Relaxed structures from a DFT study of interstitial H near the interface of GeO2 on Ge(001)

They can include metastable forms and reference structures, such as a clean host or a free molecule. Learned potentials proposed many of the starting structures, and made any amorphous part.

A periodic cell (Ge124H7O63, net moment 1 μB), relaxed in r2SCAN:
194
Lattice="11.3532 0 0 0 11.3532 0 0.4811 -0.3806 28.5721" pbc="T T T"
H 4.356 9.277 0.048
O 5.013 4.838 0.105
O 5.796 0.577 0.586
O 3.173 2.835 0.814
O 8.578 8.228 0.787
H 11.152 5.429 1.006
Ge 7.22 1.372 1.315
Ge 2.031 7.435 1.278
Ge 9.761 9.475 1.303
Ge 1.976 1.655 1.417
Ge 4.29 4.035 1.51
Ge 10.191 4.361 1.524
Ge 3.867 9.165 1.474
Ge 7.455 7.111 1.66
Ge 8.612 11.191 2.649
Ge 0.192 2.752 2.747
Ge 2.95 5.638 2.745
Ge 0.199 8.401 2.65
Ge 3.058 11.181 2.687
Ge 5.925 2.795 2.83
Ge 5.738 8.358 2.853
Ge 8.752 5.596 3.023
Ge 4.494 1.258 4.149
Ge 10.083 1.268 4.086
Ge 1.532 9.885 4.141
Ge 1.561 4.198 4.191
Ge 7.193 9.861 4.169
Ge 7.27 4.172 4.317
Ge 4.403 6.912 4.276
Ge 10.225 7.049 4.263
Ge 3.031 2.727 5.531
Ge 8.72 2.693 5.602
Ge 2.969 8.429 5.579
Ge 8.685 8.459 5.567
Ge 0.128 11.262 5.588
Ge 0.211 5.587 5.683
Ge 5.824 5.551 5.712
Ge 5.86 11.26 5.656
Ge 1.587 1.336 6.975
Ge 10.116 4.141 7.034
Ge 7.282 7.029 7.016
Ge 4.411 9.826 7.02
Ge 10.077 9.852 7.036
Ge 7.295 1.313 7.058
Ge 4.406 4.105 7.064
Ge 1.616 7.01 7.073
Ge 2.998 -0.086 8.41
Ge 0.196 2.736 8.445
Ge 8.684 5.584 8.417
Ge 0.155 8.423 8.443
Ge 5.852 8.424 8.447
Ge 8.69 -0.098 8.49
Ge 5.859 2.719 8.464
Ge 3.022 5.569 8.481
Ge 7.275 4.178 9.845
Ge 1.597 9.841 9.835
Ge 4.42 1.306 9.864
Ge 10.139 1.318 9.881
Ge 1.593 4.149 9.897
Ge 4.458 6.992 9.884
Ge 10.086 6.996 9.858
Ge 7.252 9.84 9.9
Ge 8.715 2.781 11.245
Ge 0.209 -0.121 11.283
Ge 5.814 -0.099 11.307
Ge 3.032 2.725 11.31
Ge 5.863 5.559 11.298
Ge 11.514 5.594 11.273
Ge 3.027 8.445 11.261
Ge 8.674 8.405 11.303
Ge 7.261 1.384 12.627
Ge 1.636 1.266 12.726
Ge 4.448 4.154 12.741
Ge 10.114 4.181 12.708
Ge 1.6 7.024 12.654
Ge 7.24 6.988 12.732
Ge 10.147 9.812 12.695
Ge 4.395 9.849 12.764
Ge 8.685 -0.055 13.965
Ge 11.572 2.726 14.053
Ge 2.986 5.611 14.079
Ge 8.678 5.593 14.139
Ge 11.564 8.38 14.146
Ge 5.874 2.72 14.158
Ge 5.782 8.384 14.155
Ge 2.998 -0.124 14.278
Ge 10.109 1.305 15.398
Ge 7.316 9.862 15.358
Ge 1.647 4.126 15.476
Ge 7.264 4.19 15.575
Ge 10.175 6.932 15.567
Ge 4.267 7.036 15.62
Ge 4.529 1.268 15.66
Ge 1.525 9.771 15.723
Ge 9.132 8.878 16.616
Ge 8.966 2.929 16.793
Ge 6.031 -0.207 16.926
Ge 11.571 0.12 16.903
Ge 3.363 3.064 16.912
Ge 11.388 5.268 16.884
Ge 5.64 5.485 16.88
Ge 2.946 8.419 17.283
O 10.17 4.077 17.369
H 1.237 1.08 17.516
O 4.495 4.288 17.544
H 6.92 0.641 17.832
H 0.652 5.681 18.199
O 6.382 6.437 18.184
O 8.379 8.697 18.215
O 8.491 2.181 18.339
O 10.46 11.027 18.255
O 2.582 2.503 18.4
Ge 4.707 9.725 18.396
O 2.11 7.481 18.618
O 3.92 11.068 19.248
O 10.7 7.459 19.388
O 6.683 3.88 19.558
Ge 9.18 8.298 19.717
O 5.517 8.747 19.651
Ge 8.212 3.034 19.83
Ge 6.336 7.204 19.757
Ge 0.969 8.025 19.841
O 1.056 9.773 19.781
Ge 10.926 10.709 19.909
Ge 2.573 2.962 20.079
O 9.551 4.077 20.217
O 1.049 3.738 20.392
O 3.799 4.155 20.385
O 7.936 7.366 20.489
O 9.636 9.74 20.61
Ge 5.476 4.404 20.738
O 11.292 0.768 20.838
Ge 3.921 0.229 20.905
O 5.576 6.134 20.929
O 2.748 1.513 21.038
O 8.013 1.898 21.142
O 5.535 0.76 21.31
Ge 10.919 3.922 21.29
O 1.293 7.582 21.502
O 3.499 10.215 21.892
Ge 6.554 1.921 22.113
O 10.911 5.44 22.101
O 5.897 3.547 22.209
Ge 11.168 1.094 22.563
O 10.659 2.759 22.559
O 5.702 8.409 22.584
Ge 0.455 6.737 22.799
O 10.011 -0.02 23.194
Ge 4.431 9.493 23.172
O 3.364 2.792 23.537
O 1.236 0.949 23.581
O 10.476 7.57 23.627
O 6.992 1.509 23.732
O 7.727 6.434 23.723
Ge 6.137 7.187 23.793
H 3.884 3.493 23.948
O 1.726 6.243 23.904
O 4.696 6.148 23.985
O 3.237 8.628 24.107
O 5.038 10.826 24.13
Ge 2.058 2.18 24.519
Ge 6.573 0.088 24.648
Ge 9.265 6.738 24.617
Ge 3.205 6.942 24.562
O 7.939 10.346 24.642
O 0.971 3.502 24.85
Ge 9.542 -0.277 24.867
O 10.058 5.252 25.107
O 6.052 8.255 25.192
O 10.54 9.808 25.514
H 9.537 0.985 25.704
O 2.772 1.435 25.929
Ge 11.252 4.294 25.963
O 8.768 7.657 26.039
O 6.425 0.679 26.289
O 3.098 6.733 26.297
Ge 7.122 8.03 26.543
O 1.744 10.1 26.536
O 10.386 3.002 26.784
O 11.775 7.694 26.904
Ge 11.525 9.42 26.878
Ge 2.656 0.126 27.062
O 0.899 5.076 27.179
O 6.419 6.615 27.28
Ge 1.732 6.622 27.419
O 6.93 9.468 27.521
O 4.209 10.787 27.477
O 8.128 4.353 27.648
Ge 5.949 10.945 27.561
Ge 9.366 3.226 28.206
Ge 6.962 5.414 28.439
O 10.787 9.91 28.393
O 1.781 0.687 28.471
O 8.614 1.653 28.514

A periodic cell (Ge124H7O63, net moment 1 μB), relaxed in r2SCAN:
194
Lattice="11.3532 0 0 0 11.3532 0 0.4811 -0.3806 28.5721" pbc="T T T"
O 5.043 4.783 0.104
H 4.342 9.287 0.053
O 5.778 0.576 0.57
O 3.163 2.831 0.811
O 8.581 8.232 0.773
H 11.146 5.429 1.03
Ge 7.194 1.375 1.318
Ge 2.024 7.449 1.313
Ge 9.756 9.49 1.283
Ge 1.976 1.657 1.445
Ge 4.284 4.024 1.514
Ge 10.186 4.361 1.547
Ge 3.869 9.178 1.485
Ge 7.463 7.122 1.667
Ge 8.607 11.201 2.639
Ge 2.956 5.64 2.747
Ge 0.19 8.425 2.655
Ge 3.064 11.189 2.705
Ge 0.193 2.756 2.763
Ge 5.914 2.795 2.843
Ge 5.745 8.368 2.854
Ge 8.753 5.608 3.035
Ge 10.082 1.268 4.085
Ge 1.533 9.897 4.146
Ge 4.499 1.26 4.167
Ge 1.568 4.206 4.197
Ge 7.201 9.87 4.17
Ge 7.271 4.177 4.317
Ge 4.414 6.916 4.271
Ge 10.229 7.063 4.267
Ge 3.04 2.736 5.538
Ge 8.729 2.702 5.595
Ge 2.98 8.437 5.565
Ge 8.695 8.473 5.571
Ge 0.129 11.271 5.59
Ge 0.224 5.603 5.683
Ge 5.832 5.559 5.711
Ge 5.873 11.267 5.663
Ge 1.59 1.345 6.969
Ge 10.126 4.152 7.025
Ge 7.294 7.038 7.01
Ge 4.419 9.829 7.014
Ge 10.091 9.86 7.043
Ge 7.311 1.325 7.054
Ge 4.42 4.115 7.065
Ge 1.638 7.026 7.064
Ge 3 -0.081 8.396
Ge 0.21 2.753 8.435
Ge 8.701 5.598 8.408
Ge 0.18 8.43 8.439
Ge 5.867 8.433 8.438
Ge 8.705 -0.082 8.488
Ge 5.878 2.73 8.458
Ge 3.038 5.586 8.472
Ge 4.429 1.309 9.834
Ge 7.295 4.195 9.838
Ge 10.118 6.997 9.848
Ge 1.609 9.854 9.841
Ge 10.157 1.338 9.872
Ge 1.612 4.165 9.88
Ge 4.479 7.002 9.876
Ge 7.271 9.846 9.887
Ge 8.742 2.805 11.238
Ge 0.215 -0.099 11.283
Ge 5.808 -0.102 11.274
Ge 3.057 2.738 11.276
Ge 5.887 5.575 11.292
Ge 11.534 5.588 11.271
Ge 8.712 8.417 11.277
Ge 3.053 8.455 11.255
Ge 7.25 1.401 12.561
Ge 1.627 7.023 12.635
Ge 1.668 1.289 12.695
Ge 4.467 4.157 12.719
Ge 10.144 4.18 12.73
Ge 7.292 7.004 12.701
Ge 10.146 9.836 12.698
Ge 4.42 9.851 12.764
Ge 8.636 -0.014 13.93
Ge 0.265 2.711 14.066
Ge 5.916 2.732 14.124
Ge 3.025 5.612 14.063
Ge 8.713 5.621 14.134
Ge 0.277 8.422 14.117
Ge 5.845 8.393 14.126
Ge 3.005 -0.108 14.248
Ge 10.13 1.269 15.372
Ge 7.296 9.903 15.383
Ge 1.665 4.152 15.48
Ge 10.205 6.996 15.523
Ge 4.556 1.275 15.597
Ge 7.328 4.17 15.559
Ge 4.341 7.037 15.569
Ge 1.653 9.734 15.749
Ge 9.193 8.966 16.565
Ge 10.961 10.753 16.683
Ge 9.044 2.923 16.791
Ge 3.401 3.045 16.85
Ge 5.688 5.467 16.837
Ge 11.399 5.328 16.858
Ge 5.919 11.115 16.987
Ge 2.821 8.091 17.316
O 10.184 4.138 17.375
O 4.517 4.285 17.502
H 6.794 0.586 17.934
H 0.673 5.792 18.158
O 6.454 6.406 18.158
O 8.473 8.824 18.199
O 10.88 0.153 18.338
O 8.562 2.18 18.339
O 2.744 2.294 18.325
Ge 4.533 9.556 18.33
O 2.275 7.362 19.078
O 10.738 7.547 19.448
O 3.521 10.69 19.375
O 6.673 3.832 19.49
O 5.505 8.717 19.591
H 2.047 10.153 19.605
Ge 6.35 7.194 19.717
Ge 9.204 8.386 19.707
Ge 8.22 3.038 19.808
O 1.109 9.764 19.773
Ge 10.993 10.869 19.928
Ge 2.592 2.879 19.958
O 0.966 3.481 20.111
Ge 0.993 7.923 20.063
O 9.507 4.119 20.293
O 3.736 4.16 20.284
O 7.941 7.469 20.468
Ge 5.431 4.361 20.633
O 9.726 9.852 20.553
Ge 3.899 0.135 20.911
O 5.624 6.08 20.884
O 11.465 0.748 21.011
O 2.84 1.51 21.024
O 5.565 0.614 21.125
O 8.007 1.868 21.096
Ge 11.004 3.915 21.174
O 11.391 5.505 21.725
O 1.084 7.96 21.803
Ge 6.505 1.828 21.995
O 3.426 10.232 22.016
O 5.787 3.426 22.077
O 10.774 2.872 22.555
O 5.589 8.335 22.609
Ge 11.195 1.182 22.69
Ge 0.386 6.75 22.875
O 9.95 0.152 23.286
Ge 4.365 9.446 23.252
O 10.249 7.396 23.542
O 6.89 1.456 23.638
O 3.361 2.823 23.571
O 1.235 0.992 23.724
O 7.584 6.293 23.77
Ge 6.024 7.106 23.814
H 3.907 3.529 23.941
O 4.576 6.084 24.008
O 1.595 6.267 24.04
O 3.177 8.594 24.202
O 5.001 10.779 24.181
Ge 6.541 0.074 24.632
Ge 2.095 2.236 24.61
Ge 9.122 6.615 24.648
Ge 3.124 6.906 24.644
O 7.908 10.333 24.618
Ge 9.498 -0.292 24.928
O 1.004 3.556 24.927
O 10.012 5.168 25.079
O 5.979 8.197 25.197
O 10.504 9.746 25.469
H 9.463 0.888 25.876
O 2.826 1.519 26.021
Ge 11.22 4.29 26.011
O 8.687 7.589 26.042
O 6.417 0.689 26.267
O 3.078 6.656 26.37
O 1.681 10.215 26.454
Ge 7.049 8.003 26.554
O 10.377 2.975 26.811
Ge 11.516 9.447 26.848
O 0.461 7.733 26.878
Ge 2.652 0.155 27.083
O 0.789 5.119 27.251
O 6.355 6.61 27.329
O 4.195 10.765 27.445
Ge 1.698 6.624 27.483
O 6.909 9.475 27.481
Ge 5.931 10.956 27.543
O 8.156 4.395 27.645
Ge 9.354 3.231 28.23
O 10.763 9.924 28.359
O 1.779 0.648 28.513
O 8.567 1.674 28.512
Ge 6.959 5.408 28.462

A periodic cell (Ge124H7O63, charge -1), relaxed in r2SCAN:
194
Lattice="11.3532 0 0 0 11.3532 0 0.4811 -0.3806 28.5721" pbc="T T T"
O 4.993 4.809 0.092
H 4.338 9.26 0.05
O 5.775 0.562 0.585
O 3.148 2.807 0.806
O 8.553 8.207 0.772
H 11.131 5.408 1.012
Ge 7.204 1.355 1.312
Ge 2.018 7.421 1.28
Ge 9.738 9.452 1.295
Ge 1.956 1.632 1.433
Ge 4.266 4.009 1.5
Ge 10.17 4.34 1.531
Ge 3.851 9.15 1.477
Ge 7.436 7.091 1.661
Ge 0.175 8.38 2.639
Ge 8.589 11.168 2.64
Ge 2.929 5.612 2.737
Ge 3.037 11.159 2.697
Ge 0.168 2.728 2.752
Ge 5.902 2.775 2.822
Ge 5.717 8.336 2.854
Ge 8.73 5.576 3.025
Ge 4.476 1.237 4.147
Ge 10.055 1.24 4.082
Ge 1.501 9.858 4.136
Ge 1.54 4.177 4.188
Ge 7.173 9.841 4.166
Ge 7.244 4.151 4.313
Ge 4.377 6.886 4.27
Ge 10.206 7.03 4.259
Ge 3.008 2.701 5.527
Ge 8.692 2.668 5.594
Ge 2.937 8.401 5.57
Ge 8.664 8.438 5.564
Ge 0.094 11.23 5.583
Ge 5.795 5.525 5.707
Ge 0.189 5.564 5.678
Ge 5.836 11.236 5.652
Ge 1.555 1.305 6.957
Ge 10.088 4.117 7.02
Ge 7.254 7.008 7.002
Ge 4.376 9.802 7.003
Ge 10.05 9.823 7.045
Ge 7.269 1.289 7.053
Ge 4.38 4.078 7.062
Ge 1.591 6.983 7.073
Ge 0.169 2.706 8.422
Ge 8.655 5.562 8.398
Ge 5.816 8.402 8.424
Ge 11.482 8.388 8.45
Ge 2.958 11.236 8.392
Ge 5.831 2.689 8.462
Ge 2.994 5.537 8.48
Ge 8.654 11.231 8.492
Ge 4.371 1.276 9.845
Ge 7.254 4.156 9.831
Ge 1.577 9.81 9.836
Ge 10.12 1.294 9.867
Ge 1.558 4.109 9.884
Ge 4.436 6.969 9.868
Ge 10.048 6.957 9.857
Ge 7.199 9.813 9.887
Ge 8.697 2.76 11.228
Ge 5.739 -0.137 11.293
Ge 2.995 2.692 11.304
Ge 5.841 5.537 11.281
Ge 11.481 5.542 11.263
Ge 2.99 8.384 11.26
Ge 8.637 8.392 11.276
Ge 11.517 11.19 11.271
Ge 7.197 1.373 12.561
Ge 1.499 7.019 12.644
Ge 1.607 1.214 12.714
Ge 4.41 4.147 12.72
Ge 10.088 4.137 12.725
Ge 7.226 6.96 12.711
Ge 10.134 9.737 12.681
Ge 4.339 9.8 12.779
Ge 8.632 -0.073 13.845
Ge 2.92 5.596 14.04
Ge 5.883 2.747 14.121
Ge 11.553 2.653 14.068
Ge 8.7 5.616 14.138
Ge 5.776 8.357 14.148
Ge 0.401 8.573 14.193
Ge 2.987 -0.122 14.298
Ge 7.347 9.829 15.305
Ge 10.048 1.208 15.36
Ge 10.287 6.98 15.42
Ge 1.638 4.077 15.462
Ge 7.274 4.199 15.545
Ge 4.582 1.276 15.599
Ge 4.222 7.015 15.59
Ge 1.876 10.339 16.365
Ge 9.209 8.86 16.536
Ge 8.96 2.897 16.759
Ge 11.368 5.272 16.813
Ge 10.854 10.728 16.751
Ge 6.075 -0.223 16.873
Ge 3.37 3.015 16.887
Ge 5.614 5.468 16.858
H 2.45 0.084 17.307
O 10.133 4.091 17.303
Ge 3.043 8.401 17.363
O 4.488 4.258 17.526
H 6.981 0.625 17.763
H 0.632 5.686 18.131
O 6.315 6.464 18.166
O 8.47 8.736 18.169
O 8.457 2.195 18.319
O 10.583 0.105 18.385
O 2.549 2.468 18.37
Ge 4.84 9.69 18.418
O 2.199 7.446 18.686
O 4.082 11.063 19.267
O 10.754 7.437 19.364
O 6.755 3.936 19.573
Ge 9.247 8.306 19.668
O 5.7 8.792 19.702
O 1.073 9.767 19.653
Ge 8.26 3.043 19.816
Ge 6.407 7.195 19.752
Ge 1.004 8.025 19.831
Ge 10.998 10.763 19.916
Ge 2.63 2.945 20.041
O 9.646 4.03 20.181
O 3.859 4.149 20.323
O 1.141 3.744 20.449
O 8.034 7.322 20.429
O 9.718 9.74 20.575
Ge 5.518 4.418 20.733
Ge 4.007 0.22 20.913
O 5.637 6.147 20.947
O 11.443 0.714 20.956
O 2.865 1.529 21.036
O 8.054 1.932 21.154
Ge 10.984 3.908 21.292
O 5.612 0.704 21.406
O 1.267 7.665 21.529
O 3.517 10.223 21.9
Ge 6.6 1.935 22.131
O 10.937 5.445 22.076
O 5.905 3.545 22.205
Ge 11.209 1.1 22.638
O 10.71 2.769 22.583
O 5.706 8.417 22.601
Ge 0.446 6.755 22.789
O 10.005 0.027 23.249
Ge 4.437 9.503 23.187
O 3.393 2.801 23.588
O 10.457 7.561 23.628
O 1.257 0.955 23.681
O 7.715 6.421 23.725
O 7.017 1.537 23.764
Ge 6.127 7.179 23.792
O 1.715 6.259 23.896
H 3.896 3.53 23.97
O 4.682 6.144 23.975
O 3.242 8.634 24.122
O 5.031 10.83 24.164
Ge 2.088 2.206 24.577
Ge 9.253 6.727 24.619
Ge 3.196 6.944 24.56
Ge 6.567 0.109 24.657
O 7.921 10.352 24.651
Ge 9.521 -0.277 24.907
O 0.999 3.533 24.884
O 10.047 5.241 25.107
O 6.039 8.234 25.202
O 10.508 9.784 25.522
H 9.509 0.957 25.784
O 2.794 1.481 26.003
Ge 11.243 4.299 25.978
O 8.754 7.637 26.046
O 6.415 0.682 26.305
O 3.092 6.709 26.292
O 1.715 10.138 26.494
Ge 7.109 8.011 26.551
O 10.379 2.997 26.786
O 11.792 7.702 26.889
Ge 11.519 9.422 26.873
Ge 2.651 0.125 27.076
O 0.868 5.088 27.206
O 6.403 6.599 27.289
Ge 1.732 6.62 27.426
O 6.923 9.457 27.52
O 4.196 10.754 27.464
O 8.112 4.336 27.644
Ge 5.935 10.93 27.56
Ge 9.351 3.211 28.207
Ge 6.942 5.39 28.444
O 10.776 9.895 28.39
O 1.764 0.637 28.494
O 8.597 1.637 28.507

A periodic cell (Ge124H7O63, charge -1), relaxed in r2SCAN:
194
Lattice="11.3532 0 0 0 11.3532 0 0.4811 -0.3806 28.5721" pbc="T T T"
O 5.043 4.797 0.109
H 4.351 9.281 0.053
O 5.78 0.601 0.574
O 3.169 2.841 0.815
O 8.585 8.242 0.79
H 11.149 5.438 1.019
Ge 7.206 1.385 1.312
Ge 2.029 7.451 1.294
Ge 9.762 9.493 1.313
Ge 1.972 1.665 1.424
Ge 4.29 4.032 1.519
Ge 10.19 4.37 1.537
Ge 3.869 9.177 1.481
Ge 7.466 7.124 1.669
Ge 8.608 11.21 2.646
Ge 2.958 5.649 2.744
Ge 0.201 8.42 2.659
Ge 3.063 11.195 2.688
Ge 0.196 2.764 2.755
Ge 5.925 2.802 2.84
Ge 5.747 8.373 2.853
Ge 8.76 5.612 3.033
Ge 10.086 1.278 4.083
Ge 1.54 9.901 4.143
Ge 4.5 1.265 4.156
Ge 1.572 4.212 4.191
Ge 7.202 9.875 4.17
Ge 7.278 4.183 4.318
Ge 4.417 6.922 4.271
Ge 10.236 7.064 4.269
Ge 3.043 2.742 5.532
Ge 8.734 2.707 5.598
Ge 2.987 8.443 5.567
Ge 8.7 8.479 5.569
Ge 0.135 11.277 5.586
Ge 0.229 5.604 5.684
Ge 5.837 5.565 5.711
Ge 5.872 11.272 5.657
Ge 1.594 1.352 6.967
Ge 10.131 4.155 7.027
Ge 7.3 7.044 7.009
Ge 4.425 9.835 7.013
Ge 10.097 9.866 7.041
Ge 7.314 1.326 7.05
Ge 4.424 4.12 7.063
Ge 1.644 7.028 7.064
Ge 3.008 -0.073 8.391
Ge 0.214 2.756 8.439
Ge 8.707 5.603 8.407
Ge 0.189 8.436 8.437
Ge 5.872 8.437 8.438
Ge 8.709 -0.078 8.487
Ge 5.882 2.733 8.455
Ge 3.043 5.589 8.477
Ge 4.431 1.316 9.834
Ge 7.3 4.196 9.832
Ge 10.13 6.999 9.844
Ge 1.624 9.86 9.835
Ge 10.159 1.342 9.877
Ge 1.616 4.167 9.888
Ge 4.486 7.008 9.88
Ge 7.275 9.85 9.886
Ge 8.742 2.813 11.241
Ge 0.231 -0.095 11.277
Ge 5.81 -0.095 11.272
Ge 3.061 2.743 11.284
Ge 0.19 5.596 11.281
Ge 5.893 5.569 11.289
Ge 8.724 8.416 11.266
Ge 3.061 8.464 11.258
Ge 7.24 1.413 12.563
Ge 1.642 7.033 12.643
Ge 1.671 1.294 12.705
Ge 4.464 4.167 12.729
Ge 10.149 4.184 12.735
Ge 7.313 6.992 12.681
Ge 10.167 9.831 12.679
Ge 4.433 9.86 12.769
Ge 8.662 -0.008 13.885
Ge 0.27 2.724 14.079
Ge 5.897 2.733 14.142
Ge 3.055 5.648 14.082
Ge 8.722 5.623 14.146
Ge 0.288 8.429 14.121
Ge 5.886 8.386 14.091
Ge 3.02 -0.082 14.262
Ge 7.352 9.893 15.316
Ge 10.12 1.268 15.354
Ge 1.672 4.181 15.479
Ge 10.227 6.99 15.536
Ge 7.309 4.181 15.561
Ge 4.372 7.119 15.562
Ge 4.557 1.28 15.651
Ge 1.646 9.788 15.728
Ge 9.218 8.965 16.554
H 1.743 7.005 16.747
Ge 10.96 10.781 16.693
Ge 9.007 2.898 16.773
Ge 5.675 5.502 16.83
Ge 3.367 3.077 16.891
Ge 11.398 5.315 16.898
Ge 5.928 11.018 16.91
O 10.167 4.098 17.323
Ge 2.728 8.111 17.283
O 4.5 4.321 17.492
H 6.772 0.455 17.913
O 6.453 6.385 18.175
O 8.457 8.761 18.152
O 10.84 0.191 18.312
O 8.504 2.146 18.309
O 2.531 2.493 18.347
H 0.583 5.721 18.256
Ge 4.538 9.535 18.347
O 2.271 7.554 19.059
O 3.904 10.982 19.194
O 6.708 3.822 19.522
O 10.739 7.587 19.503
O 5.508 8.702 19.609
Ge 6.373 7.193 19.728
Ge 9.203 8.429 19.693
Ge 8.24 2.986 19.805
O 1.058 9.884 19.9
Ge 10.986 10.885 19.913
Ge 2.577 2.931 20.035
Ge 0.993 8.138 20.052
O 9.577 4.026 20.22
O 3.823 4.121 20.307
O 1.087 3.724 20.452
O 7.959 7.483 20.46
O 9.592 9.959 20.47
Ge 5.496 4.368 20.681
Ge 3.919 0.163 20.837
O 11.271 0.898 20.937
O 5.663 6.089 20.913
O 2.789 1.484 20.992
O 8.02 1.858 21.126
O 5.539 0.671 21.28
Ge 10.939 3.932 21.308
O 1.179 7.82 21.765
O 3.472 10.183 21.869
O 10.939 5.504 22.022
Ge 6.537 1.866 22.058
O 5.872 3.487 22.154
O 5.65 8.366 22.601
Ge 11.124 1.17 22.653
O 10.665 2.854 22.658
Ge 11.727 6.768 22.89
Ge 4.38 9.467 23.161
O 9.957 0.056 23.266
O 3.348 2.799 23.528
O 1.193 0.981 23.666
O 6.95 1.474 23.695
O 10.355 7.545 23.694
O 7.641 6.368 23.787
Ge 6.062 7.148 23.816
H 3.868 3.523 23.897
O 4.614 6.121 24.007
O 1.625 6.247 24.014
O 3.193 8.618 24.123
O 4.987 10.793 24.134
Ge 2.067 2.21 24.55
Ge 6.521 0.071 24.627
Ge 3.138 6.939 24.596
Ge 9.175 6.69 24.675
O 7.888 10.326 24.655
Ge 9.476 -0.276 24.919
O 1.019 3.552 24.916
O 10.018 5.218 25.125
O 5.987 8.225 25.213
O 10.474 9.796 25.545
H 9.438 0.951 25.804
O 2.808 1.474 25.954
Ge 11.243 4.308 25.991
O 8.697 7.613 26.097
O 6.373 0.681 26.266
O 3.077 6.75 26.337
O 1.696 10.166 26.498
Ge 7.051 8.021 26.568
O 10.395 2.998 26.805
O 11.769 7.733 26.935
Ge 11.503 9.453 26.887
Ge 2.64 0.154 27.066
O 0.845 5.117 27.225
O 6.349 6.626 27.342
Ge 1.71 6.646 27.454
O 6.892 9.48 27.52
O 4.176 10.786 27.496
O 8.148 4.393 27.643
Ge 5.917 10.96 27.555
Ge 9.363 3.243 28.215
O 10.786 9.947 28.411
O 1.766 0.703 28.479
O 8.587 1.68 28.509
Ge 6.962 5.417 28.459
